Relaxed structures: Fm-3m TiC(100) on I41md TaAs(001)

13 cells of TiC(100) on 10 of TaAs(001), with [05-1] along [3-10]; the film is strained by −1.4% and −1.4% in the plane and +0.9% along its normal. The learned potential PET-MAD placed the film on the substrate, for up to three pairs of terminations. DFT then relaxed up to 6 Å on each side of the interface, with the rest of the substrate held and the rest of the film rigid, and the same atoms of each slab alone.

The interface (40 As, 78 C, 40 Ta and 78 Ti atoms), relaxed in r2SCAN+rVV10:
236
Lattice="3.4374 10.3123 0 -10.3123 3.4374 0 0 0 35.84" pbc="T T F"
As -3.434 1.709 6.525
As 0.003 1.709 6.525
As -6.871 5.146 6.525
As -3.434 5.146 6.525
As 0.003 5.146 6.525
As -6.871 8.584 6.525
As -3.434 8.584 6.525
As 0.003 8.584 6.525
As -6.871 12.021 6.525
As -3.434 12.021 6.525
Ta -8.587 3.426 7.483
Ta -5.15 3.426 7.483
Ta -1.712 3.426 7.483
Ta -8.587 6.864 7.483
Ta -5.15 6.864 7.483
Ta -1.712 6.864 7.483
Ta 1.725 6.864 7.483
Ta -5.15 10.301 7.483
Ta -1.712 10.301 7.483
Ta 1.725 10.301 7.483
As -10.308 3.435 9.487
As -6.87 3.435 9.487
As -3.433 3.435 9.487
As 0.004 3.435 9.487
As -6.87 6.873 9.487
As -3.433 6.873 9.487
As 0.004 6.873 9.487
As -6.87 10.31 9.487
As -3.433 10.31 9.487
As 0.004 10.31 9.487
Ta -5.153 1.717 10.47
Ta -1.715 1.717 10.47
Ta -8.59 5.155 10.47
Ta -5.152 5.155 10.47
Ta -1.715 5.155 10.47
Ta -8.59 8.592 10.47
Ta -5.152 8.592 10.47
Ta -1.715 8.592 10.47
Ta 1.722 8.592 10.47
Ta -5.152 12.03 10.47
As -8.588 3.449 12.399
As -5.13 3.449 12.416
As -1.715 3.443 12.432
As -8.584 6.874 12.43
As -5.161 6.872 12.43
As -1.718 6.866 12.432
As 1.697 6.86 12.416
As -5.158 10.298 12.399
As -1.698 10.301 12.408
As 1.702 10.321 12.408
Ta -6.924 12.036 13.311
Ta -3.384 12.024 13.312
Ta -3.426 1.718 13.393
Ta 0.001 1.719 13.385
Ta 0.014 5.144 13.415
Ta -6.864 5.15 13.41
Ta -3.448 5.165 13.415
Ta -6.881 8.597 13.41
Ta -3.434 8.59 13.385
Ta -0.007 8.592 13.393
As -5.155 12.03 15.094
As -5.102 1.748 15.349
As 1.668 8.564 15.349
As -1.699 1.659 15.384
As -5.172 5.145 15.423
As -8.6 5.197 15.362
As -1.717 5.155 15.373
As -8.575 8.604 15.423
As -5.146 8.551 15.363
As -1.735 8.653 15.384
Ta -7.064 3.284 16.293
Ta 0.002 10.312 16.325
Ta -6.684 10.464 16.293
Ta -3.555 10.498 16.256
Ta -6.753 13.563 16.257
Ta -0.061 3.368 16.351
Ta -3.468 3.476 16.358
Ta 0.033 6.837 16.358
Ta -6.874 6.874 16.361
Ta -3.373 6.944 16.352
C -3.104 11.875 18.005
C -7.21 12.187 18.007
C -8.414 3.78 18.101
C -5.338 9.97 18.103
C -2.309 0.884 18.472
C 0.088 2.793 18.468
C -4.082 3.352 18.46
C -1.721 5.157 18.536
C -5.987 5.752 18.483
C 0.641 6.961 18.461
C -3.528 7.519 18.469
C -7.765 7.998 18.484
C -1.131 9.428 18.472
Ti -5.157 12.031 18.534
Ti -8.097 5.916 18.627
Ti -5.656 7.835 18.627
Ti 0.951 9.086 18.602
Ti -0.953 11.538 18.601
Ti -0.214 0.721 18.661
Ti -1.992 3.049 18.727
Ti -6.155 3.663 18.673
Ti 0.386 4.877 18.71
Ti -3.826 5.436 18.709
Ti -1.448 7.264 18.728
Ti -3.226 9.591 18.662
Ti -7.598 10.088 18.673
C -5.158 12.031 20.639
C -0.135 0.646 20.711
C -6.226 3.566 20.72
C -8.079 5.931 20.717
C -5.674 7.819 20.718
C 0.942 9.109 20.71
C -3.306 9.667 20.711
C -7.527 10.184 20.72
C -0.946 11.516 20.71
Ti -2.272 0.91 20.766
Ti 0.132 2.771 20.792
C -1.988 3.033 20.752
Ti -4.105 3.304 20.789
Ti -8.336 3.822 20.802
C 0.402 4.887 20.753
Ti -1.72 5.157 20.808
C -3.843 5.426 20.753
Ti -5.96 5.709 20.769
Ti 0.665 7.008 20.79
C -1.453 7.28 20.753
Ti -3.573 7.542 20.792
Ti -7.793 8.042 20.769
Ti -1.169 9.403 20.766
Ti -5.417 9.928 20.802
Ti -3.049 11.774 20.822
Ti -7.266 12.288 20.821
Ti -0.139 0.663 22.936
C -2.251 0.922 22.901
C 0.129 2.77 22.912
Ti -1.987 3.038 22.935
C -4.105 3.307 22.912
Ti -6.215 3.578 22.936
C -8.335 3.828 22.892
Ti 0.397 4.89 22.931
C -1.72 5.157 22.918
Ti -3.838 5.423 22.931
C -5.955 5.688 22.904
Ti -8.066 5.951 22.925
C 0.664 7.006 22.912
Ti -1.453 7.275 22.935
C -3.569 7.543 22.912
Ti -5.687 7.799 22.925
C -7.798 8.063 22.904
Ti 0.92 9.122 22.925
C -1.19 9.391 22.901
Ti -3.302 9.649 22.936
C -5.418 9.922 22.892
Ti -7.538 10.173 22.936
Ti -0.923 11.503 22.925
C -3.048 11.77 22.893
Ti -5.158 12.031 22.948
C -7.268 12.293 22.893
C -0.133 0.661 25.095
Ti -2.25 0.926 25.086
Ti 0.13 2.777 25.086
C -1.984 3.041 25.095
Ti -4.1 3.306 25.086
C -6.215 3.569 25.095
Ti -8.331 3.835 25.086
C 0.395 4.891 25.095
Ti -1.721 5.157 25.086
C -3.835 5.42 25.095
Ti -5.951 5.686 25.086
C -8.066 5.949 25.095
Ti 0.659 7.008 25.086
C -1.455 7.271 25.095
Ti -3.572 7.537 25.086
C -5.686 7.8 25.095
Ti -7.802 8.066 25.086
C 0.924 9.122 25.095
Ti -1.192 9.388 25.086
C -3.306 9.651 25.095
Ti -5.423 9.917 25.086
C -7.537 10.18 25.095
C -0.927 11.502 25.095
Ti -3.043 11.768 25.086
C -5.157 12.031 25.095
Ti -7.273 12.296 25.086
Ti -0.135 0.662 27.244
Ti -1.986 3.041 27.244
Ti -6.216 3.57 27.244
Ti 0.394 4.892 27.244
Ti -3.837 5.421 27.244
Ti -8.067 5.95 27.244
Ti -1.457 7.272 27.244
Ti -5.688 7.801 27.244
Ti 0.923 9.123 27.244
Ti -3.308 9.652 27.244
Ti -7.538 10.181 27.244
Ti -0.928 11.503 27.244
Ti -5.159 12.031 27.244
C -2.25 0.925 27.263
C 0.13 2.776 27.263
C -4.101 3.305 27.263
C -8.331 3.834 27.263
C -1.721 5.156 27.263
C -5.952 5.685 27.263
C 0.659 7.007 27.263
C -3.572 7.535 27.263
C -7.803 8.064 27.263
C -1.192 9.386 27.263
C -5.423 9.915 27.263
C -3.043 11.766 27.263
C -7.274 12.295 27.263
Ti -2.249 0.925 29.348
Ti 0.13 2.776 29.348
Ti -4.1 3.304 29.348
Ti -8.331 3.833 29.348
Ti -1.72 5.155 29.348
Ti -5.951 5.684 29.348
Ti 0.659 7.006 29.348
Ti -3.571 7.535 29.348
Ti -7.802 8.064 29.348
Ti -1.192 9.386 29.348
Ti -5.422 9.915 29.348
Ti -3.043 11.766 29.348
Ti -7.273 12.295 29.348
C -0.134 0.661 29.455
C -1.985 3.041 29.455
C -6.216 3.57 29.455
C 0.395 4.892 29.455
C -3.836 5.421 29.455
C -8.067 5.949 29.455
C -1.456 7.272 29.455
C -5.687 7.8 29.455
C 0.923 9.123 29.455
C -3.307 9.651 29.455
C -7.538 10.18 29.455
C -0.927 11.502 29.455
C -5.158 12.031 29.455

The strained slab of Fm-3m TiC(100) alone (78 C and 78 Ti atoms), relaxed in r2SCAN+rVV10:
156
Lattice="3.4374 10.3123 0 -10.3123 3.4374 0 0 0 24" pbc="T T F"
C -2.252 0.927 6.518
C 0.128 2.778 6.518
C -4.103 3.307 6.518
C -8.333 3.836 6.518
C -1.723 5.158 6.518
C -5.953 5.687 6.518
C 0.657 7.009 6.518
C -3.574 7.538 6.518
C -7.804 8.067 6.518
C -1.194 9.389 6.518
C -5.425 9.918 6.518
C -3.045 11.769 6.518
C -7.276 12.297 6.518
Ti -0.136 0.663 6.64
Ti -1.987 3.043 6.64
Ti -6.218 3.571 6.64
Ti 0.393 4.894 6.64
Ti -3.838 5.422 6.64
Ti -8.069 5.951 6.64
Ti -1.458 7.273 6.64
Ti -5.689 7.802 6.64
Ti 0.922 9.124 6.64
Ti -3.309 9.653 6.64
Ti -7.54 10.182 6.64
Ti -0.929 11.504 6.64
Ti -5.16 12.033 6.64
C -0.136 0.663 8.723
C -1.987 3.043 8.723
C -6.218 3.572 8.723
C 0.393 4.894 8.723
C -3.838 5.423 8.723
C -8.069 5.951 8.723
C -1.458 7.273 8.723
C -5.689 7.802 8.723
C 0.922 9.124 8.723
C -3.309 9.653 8.723
C -7.54 10.182 8.723
C -0.929 11.504 8.723
C -5.16 12.033 8.723
Ti -2.251 0.927 8.771
Ti 0.128 2.778 8.771
Ti -4.102 3.307 8.771
Ti -8.333 3.836 8.771
Ti -1.723 5.158 8.771
Ti -5.953 5.687 8.771
Ti 0.657 7.009 8.771
Ti -3.574 7.538 8.771
Ti -7.804 8.067 8.771
Ti -1.194 9.389 8.771
Ti -5.425 9.918 8.771
Ti -3.045 11.769 8.771
Ti -7.275 12.297 8.771
Ti -0.136 0.663 10.922
C -2.252 0.927 10.902
C 0.128 2.778 10.902
Ti -1.987 3.043 10.922
C -4.102 3.307 10.902
Ti -6.218 3.572 10.922
C -8.333 3.836 10.902
Ti 0.393 4.894 10.922
C -1.723 5.158 10.902
Ti -3.838 5.423 10.922
C -5.953 5.687 10.902
Ti -8.069 5.951 10.922
C 0.657 7.009 10.902
Ti -1.458 7.273 10.922
C -3.574 7.538 10.902
Ti -5.689 7.802 10.922
C -7.804 8.067 10.902
Ti 0.922 9.124 10.922
C -1.194 9.389 10.902
Ti -3.309 9.653 10.922
C -5.425 9.918 10.902
Ti -7.54 10.182 10.922
Ti -0.929 11.504 10.922
C -3.045 11.769 10.902
Ti -5.16 12.033 10.922
C -7.275 12.297 10.902
C -0.136 0.662 13.094
Ti -2.252 0.928 13.085
Ti 0.128 2.779 13.085
C -1.987 3.042 13.094
Ti -4.103 3.308 13.085
C -6.217 3.571 13.094
Ti -8.333 3.837 13.085
C 0.393 4.893 13.094
Ti -1.723 5.159 13.085
C -3.838 5.422 13.094
Ti -5.954 5.688 13.085
C -8.068 5.951 13.094
Ti 0.657 7.01 13.085
C -1.458 7.273 13.094
Ti -3.574 7.538 13.085
C -5.688 7.801 13.094
Ti -7.805 8.067 13.085
C 0.922 9.124 13.094
Ti -1.194 9.389 13.085
C -3.309 9.652 13.094
Ti -5.425 9.918 13.085
C -7.539 10.181 13.094
C -0.929 11.503 13.094
Ti -3.045 11.769 13.085
C -5.16 12.032 13.094
Ti -7.276 12.298 13.085
Ti -0.137 0.663 15.242
Ti -1.988 3.043 15.242
Ti -6.219 3.572 15.242
Ti 0.392 4.894 15.242
Ti -3.839 5.423 15.242
Ti -8.07 5.951 15.242
Ti -1.459 7.273 15.242
Ti -5.69 7.802 15.242
Ti 0.921 9.124 15.242
Ti -3.31 9.653 15.242
Ti -7.541 10.182 15.242
Ti -0.93 11.504 15.242
Ti -5.161 12.033 15.242
C -2.252 0.926 15.261
C 0.128 2.778 15.261
C -4.103 3.306 15.261
C -8.334 3.835 15.261
C -1.723 5.157 15.261
C -5.954 5.686 15.261
C 0.656 7.008 15.261
C -3.574 7.537 15.261
C -7.805 8.066 15.261
C -1.195 9.388 15.261
C -5.425 9.917 15.261
C -3.045 11.768 15.261
C -7.276 12.296 15.261
Ti -2.252 0.926 17.347
Ti 0.128 2.777 17.347
Ti -4.103 3.306 17.347
Ti -8.333 3.835 17.347
Ti -1.723 5.157 17.347
Ti -5.953 5.686 17.347
Ti 0.657 7.008 17.347
Ti -3.574 7.537 17.347
Ti -7.804 8.066 17.347
Ti -1.194 9.388 17.347
Ti -5.425 9.916 17.347
Ti -3.045 11.767 17.347
Ti -7.276 12.296 17.347
C -0.137 0.663 17.454
C -1.987 3.042 17.454
C -6.218 3.571 17.454
C 0.392 4.893 17.454
C -3.838 5.422 17.454
C -8.069 5.951 17.454
C -1.459 7.273 17.454
C -5.689 7.802 17.454
C 0.921 9.124 17.454
C -3.31 9.653 17.454
C -7.54 10.182 17.454
C -0.93 11.504 17.454
C -5.16 12.033 17.454
